Relaxed surfaces of Ge2Si (P-42m)

Miller indices refer to the conventional cell with roughly a = 5.6 Å, c = 16.8 Å. A slab's termination, or an adsorbate's site, needn't be the most stable one. Unless it was free, the lattice is the bulk crystal's, which may come from another functional.

A (001) slab (16 Ge and 8 Si atoms), relaxed in r2SCAN with the first 8 atoms held:
24
Lattice="5.5865 0 0 0 5.5865 0 0 0 29.2215" pbc="T T F"
Ge 1.411 1.411 12.516
Ge 4.175 4.175 12.516
Si 2.793 0 13.892
Si 0 2.793 13.892
Ge 4.175 1.411 15.268
Ge 1.411 4.175 15.268
Ge 0 0 16.682
Si 2.793 2.793 16.671
Ge 1.004 1.004 6.723
Ge 4.877 4.877 7.485
Si 2.722 0.073 8.262
Si 0.073 2.722 8.262
Ge 4.126 1.495 9.68
Ge 1.495 4.126 9.68
Ge 0.002 0.002 11.044
Si 2.791 2.791 11.168
Ge 4.166 4.166 18.035
Ge 1.421 1.421 18.134
Si 5.547 2.859 19.475
Si 2.859 5.547 19.475
Ge 4.118 1.462 20.885
Ge 1.462 4.118 20.885
Ge 0.707 0.707 21.719
Ge 2.421 2.421 22.505

A (001) slab (32 Ge and 16 Si atoms), relaxed in r2SCAN:
48
Lattice="5.5865 0 0 0 11.173 0 0 0 30.6589" pbc="T T F"
Ge 5.404 10.592 6.895
Ge 3.86 8.686 7.632
Ge 0.989 4.692 8.045
Ge 1.621 9.657 8.43
Ge 4.618 6.52 8.511
Ge 4.639 0.988 8.626
Si 0.031 2.978 9.621
Si 2.673 5.573 9.674
Si 2.79 0.063 9.809
Si 0.093 8.385 9.813
Ge 1.387 1.531 11.099
Ge 4.065 4.151 11.071
Ge 1.472 6.991 11.203
Ge 4.231 9.793 11.167
Ge 0.023 0.078 12.543
Ge 5.544 5.56 12.489
Si 2.769 2.828 12.572
Si 2.822 8.418 12.576
Ge 4.202 7.011 13.943
Ge 4.163 1.452 13.961
Ge 1.373 4.2 13.956
Ge 1.442 9.825 13.953
Si 2.774 5.626 15.305
Si 0.024 8.414 15.306
Si 2.813 0.04 15.354
Si 5.562 2.827 15.353
Ge 1.385 1.425 16.716
Ge 4.145 4.238 16.706
Ge 1.424 7.039 16.698
Ge 4.213 9.786 16.702
Si 2.765 2.831 18.083
Ge 5.563 5.664 18.116
Si 2.817 8.415 18.087
Ge 0.043 11.147 18.17
Ge 4.115 1.404 19.456
Ge 1.356 4.207 19.492
Ge 4.2 7.118 19.56
Ge 1.522 9.738 19.588
Si 5.493 2.798 20.845
Si 2.796 5.65 20.849
Si 5.555 8.564 21.038
Si 2.913 11.159 20.985
Ge 0.948 6.574 22.033
Ge 0.968 0.934 22.148
Ge 3.965 4.071 22.229
Ge 4.598 10.279 22.614
Ge 1.727 3.1 23.027
Ge 0.183 5.005 23.764

A (113) slab (64 Ge and 32 Si atoms), relaxed in r2SCAN with the first 48 atoms held:
96
Lattice="7.9005 0 0 3.9502 20.5256 0 0 0 24.4159" pbc="T T F"
Ge 1.954 1.123 10.187
Ge 5.946 1.123 10.187
Ge 7.9 4.546 10.224
Ge 3.95 4.58 10.176
Ge 1.97 7.948 10.175
Ge 5.93 7.948 10.175
Ge 3.95 11.439 10.219
Ge 7.9 11.433 10.227
Ge 5.955 14.821 10.197
Ge 9.846 14.821 10.197
Ge 7.9 18.249 10.228
Ge 3.95 18.273 10.194
Ge 3.95 2.277 11.003
Si 7.9 2.268 10.997
Si 1.975 5.687 10.995
Si 5.925 5.687 10.995
Ge 3.95 9.122 11.005
Ge 7.9 9.122 11.005
Si 5.925 12.557 11.015
Si 9.876 12.557 11.015
Ge 3.95 15.967 11.007
Si 7.9 15.976 11.014
Si 5.925 19.385 11.005
Si 9.876 19.385 11.005
Ge 3.95 2.265 13.45
Ge 7.9 2.299 13.402
Ge 1.98 5.668 13.401
Ge 5.92 5.668 13.401
Ge 7.9 9.158 13.444
Ge 5.896 12.541 13.423
Ge 9.905 12.541 13.423
Ge 7.9 15.993 13.419
Ge 5.946 19.368 13.412
Ge 9.855 19.368 13.412
Ge 3.95 9.152 13.452
Ge 3.95 15.969 13.453
Si 1.975 3.406 14.221
Si 5.925 3.406 14.221
Ge 3.95 6.841 14.231
Ge 7.9 6.841 14.231
Si 5.925 10.276 14.241
Si 9.876 10.276 14.241
Si 3.95 13.695 14.239
Ge 7.9 13.686 14.233
Si 5.925 17.104 14.231
Si 9.876 17.104 14.231
Ge 3.95 20.522 14.229
Si 7.9 20.513 14.222
Ge 3.95 6.808 6.517
Ge 7.9 13.731 6.494
Ge 3.95 20.507 6.518
Ge 5.99 10.205 7.086
Ge 9.811 10.205 7.086
Ge 2.062 3.379 7.165
Ge 5.839 3.379 7.165
Ge 5.827 17.078 7.157
Ge 9.974 17.078 7.157
Ge 7.9 6.907 7.449
Ge 3.95 0.057 7.464
Ge 3.95 13.736 7.474
Si 1.825 1.082 7.737
Si 6.075 1.082 7.737
Ge 7.9 4.51 7.702
Si 3.95 4.698 7.743
Si 2.129 7.92 7.728
Si 5.772 7.92 7.728
Ge 3.95 11.337 7.692
Ge 7.9 11.557 7.726
Si 6.068 14.786 7.748
Si 9.733 14.786 7.748
Ge 7.9 18.187 7.7
Si 3.95 18.405 7.762
Ge 1.95 3.548 16.65
Ge 5.95 3.548 16.65
Ge 5.903 10.399 16.677
Ge 9.898 10.399 16.677
Ge 3.95 13.553 16.697
Ge 5.959 17.24 16.667
Ge 9.842 17.24 16.667
Ge 7.9 20.391 16.676
Ge 3.95 6.716 16.753
Ge 7.9 6.702 16.766
Ge 7.9 13.568 16.768
Ge 3.95 20.389 16.768
Si 1.976 1.195 16.853
Si 5.924 1.195 16.853
Si 1.968 8.039 16.89
Si 5.932 8.039 16.89
Si 5.917 14.883 16.878
Si 9.884 14.883 16.878
Si 3.95 18.146 17.647
Si 7.9 11.325 17.655
Ge 3.95 4.454 17.843
Ge 7.9 4.465 17.906
Ge 3.95 11.356 17.922
Ge 7.9 18.205 17.919

A (313) slab (112 Ge and 56 Si atoms), relaxed in r2SCAN with the first 72 atoms held:
168
Lattice="17.6655 0 0 -1.7667 17.5775 0 0 0 24.4585" pbc="T T F"
Si 0.016 2.665 10.329
Ge 8.829 2.663 10.323
Si 2.663 5.594 10.328
Si 11.466 5.591 10.319
Si 5.299 8.522 10.324
Ge 14.132 8.522 10.324
Si -0.867 11.454 10.329
Si 7.936 11.451 10.32
Ge 1.77 14.382 10.325
Si 10.583 14.38 10.319
Si 4.416 17.311 10.324
Ge 13.249 17.311 10.324
Ge 13.209 1.332 10.735
Ge 7.042 4.277 10.748
Ge 0.887 7.165 10.732
Ge 3.557 10.132 10.734
Ge 12.328 10.112 10.731
Ge 6.168 13.03 10.73
Ge 8.842 15.994 10.721
Ge 4.431 1.324 10.769
Ge 15.936 4.263 10.762
Ge 9.712 7.177 10.771
Ge 15.055 13.056 10.753
Ge -0.009 16.005 10.757
Si 2.663 0.268 12.013
Si 11.466 0.265 12.003
Si 5.299 3.196 12.008
Ge 14.132 3.196 12.008
Si 7.936 6.124 12.004
Si 16.798 6.127 12.014
Ge 1.77 9.055 12.009
Si 10.583 9.053 12.003
Si 4.416 11.985 12.008
Ge 13.249 11.985 12.008
Ge 7.063 14.914 12.007
Si 15.915 14.916 12.014
Ge 0.887 1.838 12.416
Ge 3.557 4.806 12.418
Ge 12.328 4.786 12.415
Ge 6.168 7.703 12.414
Ge 15.055 7.73 12.438
Ge -0.009 10.679 12.441
Ge 8.842 10.667 12.405
Ge 11.442 13.583 12.419
Ge 5.275 16.528 12.432
Ge 14.17 16.514 12.446
Ge 9.712 1.851 12.455
Ge 2.664 13.575 12.453
Si 7.936 0.798 13.688
Si 16.798 0.801 13.698
Ge 1.77 3.729 13.694
Si 10.583 3.727 13.688
Si 4.416 6.658 13.693
Ge 13.249 6.658 13.693
Ge 7.063 9.587 13.692
Si 15.915 9.589 13.698
Si 0.897 12.519 13.697
Si 9.699 12.516 13.688
Si 3.533 15.447 13.693
Ge 12.366 15.447 13.693
Ge 6.168 2.377 14.099
Ge 15.055 2.403 14.122
Ge 8.842 5.341 14.09
Ge -0.009 5.352 14.126
Ge 2.664 8.248 14.138
Ge 11.442 8.256 14.104
Ge 5.275 11.202 14.117
Ge 14.17 11.187 14.13
Ge -0.88 14.089 14.101
Ge 7.945 14.102 14.14
Ge 10.561 17.037 14.099
Ge 1.79 17.057 14.102
Ge 15.516 0.966 6.787
Ge 3.163 6.887 6.831
Ge 14.64 9.779 6.835
Ge 8.442 12.719 6.836
Ge 11.408 0.43 7.04
Ge 5.261 3.403 6.986
Si 9.235 3.963 7.03
Ge 16.739 6.35 6.977
Ge 10.56 9.256 6.983
Ge 4.335 12.168 7.028
Ge 15.873 15.121 6.99
Si 2.184 15.682 7.037
Si 7.4 2.574 7.597
Si 1.213 5.532 7.556
Si 12.699 8.419 7.558
Si 6.487 11.364 7.564
Si 0.346 14.292 7.602
Si 11.797 17.189 7.552
Ge 14.38 2.872 7.77
Ge 8.128 5.855 7.819
Ge 2.031 8.798 7.815
Ge 13.48 11.674 7.798
Ge 7.323 14.639 7.81
Ge 1.074 17.572 7.825
Ge 3.716 2.179 8.54
Ge 15.203 5.084 8.523
Ge 9.012 8.037 8.537
Ge 14.322 13.874 8.522
Si 8.114 16.807 8.546
Si 12.296 2.09 8.612
Si 6.061 5.044 8.629
Si -0.049 7.971 8.62
Si 11.388 10.895 8.613
Si 2.835 10.957 8.557
Si 5.243 13.815 8.616
Si -0.996 16.765 8.631
Ge 7.98 0.712 8.999
Ge 16.74 0.85 9.029
Ge 1.796 3.715 9.034
Ge 10.598 3.737 9.035
Ge 13.254 6.586 9.003
Ge 7.083 9.555 9.03
Ge 15.888 9.611 9.046
Ge 0.927 12.428 9.001
Ge 12.375 15.368 8.998
Ge 3.54 15.456 9.047
Ge 4.359 6.687 9.068
Ge 9.658 12.524 9.067
Ge 13.389 1.226 15.442
Ge 7.216 4.142 15.439
Si 1.031 7.097 15.429
Si 6.304 12.95 15.424
Ge 0.156 15.861 15.443
Si 4.444 1.264 15.46
Si 15.935 4.216 15.462
Si 9.722 7.13 15.454
Ge 12.508 10.006 15.453
Si 3.545 10.081 15.45
Si 15.057 12.987 15.468
Si 8.83 15.933 15.45
Ge 8.828 0.07 15.824
Ge 11.567 2.862 15.78
Ge 5.391 5.763 15.785
Ge -0.755 8.683 15.768
Ge 10.674 11.621 15.778
Ge 1.777 11.785 15.836
Ge 4.529 14.547 15.761
Ge -1.662 17.492 15.791
Ge 2.651 2.937 15.882
Ge 14.161 5.906 15.881
Ge 7.927 8.797 15.883
Ge 13.276 14.683 15.881
Si 0.5 2.109 16.595
Si 9.424 2.29 16.619
Si 3.236 5.177 16.596
Si 5.774 7.96 16.587
Si 14.768 8.128 16.625
Ge -0.384 10.923 16.649
Si 8.521 11.036 16.594
Si 2.383 14.004 16.615
Ge 4.906 16.781 16.647
Si 13.858 16.916 16.638
Ge 11.974 5.09 16.663
Ge 11.077 13.857 16.657
Ge 16.294 3.061 17.602
Ge 2.101 6.94 17.641
Ge 3.892 8.908 17.581
Ge 7.368 12.791 17.632
Ge 9.11 14.811 17.637
Ge 4.731 0.162 17.659
Ge 14.498 1.096 17.724
Ge 8.286 4.022 17.73
Ge 10.018 6.044 17.661
Ge 13.609 9.853 17.727
Ge 15.337 11.873 17.661
Ge 1.235 15.727 17.732

A (101) slab (32 Ge and 16 Si atoms), relaxed in r2SCAN with the first 16 atoms held:
48
Lattice="5.5865 0 0 0 17.6655 0 0 0 23.6448" pbc="T T F"
Ge 4.175 3.557 10.495
Si 2.793 7.936 10.498
Ge 4.193 12.328 10.486
Si 2.793 16.798 10.508
Ge 0 1.77 11.386
Ge 1.411 6.168 11.365
Si 0 10.583 11.38
Ge 1.393 15.055 11.395
Ge 4.169 8.842 12.25
Si 2.793 4.416 12.269
Ge 2.793 13.249 12.269
Ge 4.169 17.656 12.288
Ge 1.393 11.442 13.142
Ge 1.411 2.664 13.172
Ge 0 7.063 13.151
Si 0 15.915 13.157
Ge 4.757 2.099 6.828
Ge 4.79 10.919 6.802
Ge 1.717 15.318 7.49
Ge 1.09 3.999 7.704
Si 1.72 6.372 7.667
Ge 1.128 12.804 7.675
Ge 0.136 8.527 7.768
Si 0.042 17.546 7.888
Si 2.969 2.59 8.609
Si 2.982 11.372 8.602
Ge 3.968 6.953 8.67
Ge 3.986 15.892 8.654
Ge 5.575 14.164 9.545
Ge 1.463 0.874 9.585
Si 5.566 5.312 9.559
Ge 1.429 9.676 9.599
Ge 4.278 14.15 14.045
Si 2.802 0.887 14.113
Ge 4.114 5.272 14.134
Si 2.805 9.717 14.084
Si 0.151 3.601 15.017
Ge 1.18 8.123 15.007
Ge 1.352 16.745 14.984
Ge 0.223 12.444 15.078
Si 2.995 15.141 15.822
Si 3.011 6.764 15.912
Si 4.528 8.744 15.947
Ge 3.838 11.083 15.948
Ge 4.008 2.003 15.971
Ge 4.635 17.165 16.042
Ge 2.356 4.32 16.187
Ge 2.045 12.943 16.888

A (100) slab (64 Ge and 32 Si atoms), relaxed in r2SCAN with the first 36 atoms held:
96
Lattice="5.5865 0 0 0 33.5179 0 0 0 25.073" pbc="T T F"
Ge 4.193 1.437 11.143
Ge 1.417 4.187 11.119
Ge 4.175 7.003 11.125
Ge 1.411 9.755 11.125
Ge 4.169 12.572 11.119
Ge 1.393 15.321 11.143
Ge 4.193 18.196 11.143
Ge 1.417 20.946 11.119
Ge 4.175 23.762 11.125
Ge 1.411 26.514 11.125
Ge 4.169 29.331 11.119
Ge 1.393 32.08 11.143
Ge 0 0 12.536
Si 2.793 2.81 12.536
Ge 0 5.59 12.536
Si 2.793 8.379 12.536
Ge 0 11.169 12.536
Si 2.793 13.948 12.536
Ge 0 16.759 12.536
Si 2.793 19.569 12.536
Ge 0 22.349 12.536
Si 2.793 25.138 12.536
Ge 0 27.928 12.536
Si 2.793 30.707 12.536
Ge 1.393 1.437 13.93
Ge 1.411 7.003 13.948
Ge 4.175 9.755 13.948
Ge 4.193 15.321 13.93
Ge 1.393 18.196 13.93
Ge 1.411 23.762 13.948
Ge 4.175 26.514 13.948
Ge 4.193 32.08 13.93
Ge 4.169 4.187 13.954
Ge 1.417 12.572 13.954
Ge 4.169 20.946 13.954
Ge 1.417 29.331 13.954
Ge 4.995 5.992 6.741
Ge 5.08 11.601 6.742
Ge 4.52 0.14 7.434
Si 3.081 2.082 7.492
Si 3.387 7.652 7.603
Si 3.483 13.255 7.67
Ge 1.777 18.588 8.126
Ge 1.77 24.139 8.135
Ge 1.708 29.67 8.054
Ge 1.011 1.283 8.335
Ge 4.089 4.169 8.305
Ge 1.22 6.907 8.29
Ge 4.2 9.803 8.32
Ge 1.292 12.501 8.306
Ge 4.293 15.385 8.272
Ge 3.713 31.514 8.497
Ge 3.543 20.344 8.889
Ge 3.542 25.913 8.886
Ge 2.779 0.092 9.654
Si 2.715 5.578 9.705
Si 0.023 8.415 9.736
Si 2.751 11.125 9.719
Si 0.015 13.971 9.738
Ge 2.766 16.822 9.659
Si 0.085 19.516 9.7
Si 2.735 22.46 9.697
Si 0.076 25.09 9.7
Si 2.714 28.036 9.676
Si 0.091 30.651 9.688
Si 5.536 2.883 9.757
Si 0.05 19.642 15.316
Si 5.563 25.173 15.337
Si 5.571 30.73 15.335
Ge 2.82 0.063 15.414
Si 5.501 2.757 15.373
Si 2.851 5.701 15.376
Si 5.51 8.331 15.373
Si 2.873 11.277 15.397
Si 5.496 13.892 15.385
Ge 2.808 16.851 15.419
Si 2.871 22.337 15.368
Si 2.836 27.884 15.354
Ge 2.043 3.585 16.184
Ge 2.045 9.154 16.187
Ge 1.874 14.755 16.576
Ge 4.575 18.042 16.738
Ge 1.498 20.927 16.768
Ge 4.367 23.665 16.783
Ge 1.386 26.562 16.753
Ge 4.294 29.26 16.767
Ge 1.294 32.144 16.801
Ge 3.809 1.829 16.947
Ge 3.816 7.38 16.938
Ge 3.878 12.911 17.019
Si 2.104 30.014 17.403
Si 2.2 24.411 17.47
Ge 1.067 16.899 17.639
Si 2.506 18.841 17.581
Ge 0.592 22.751 18.332
Ge 0.507 28.36 18.331
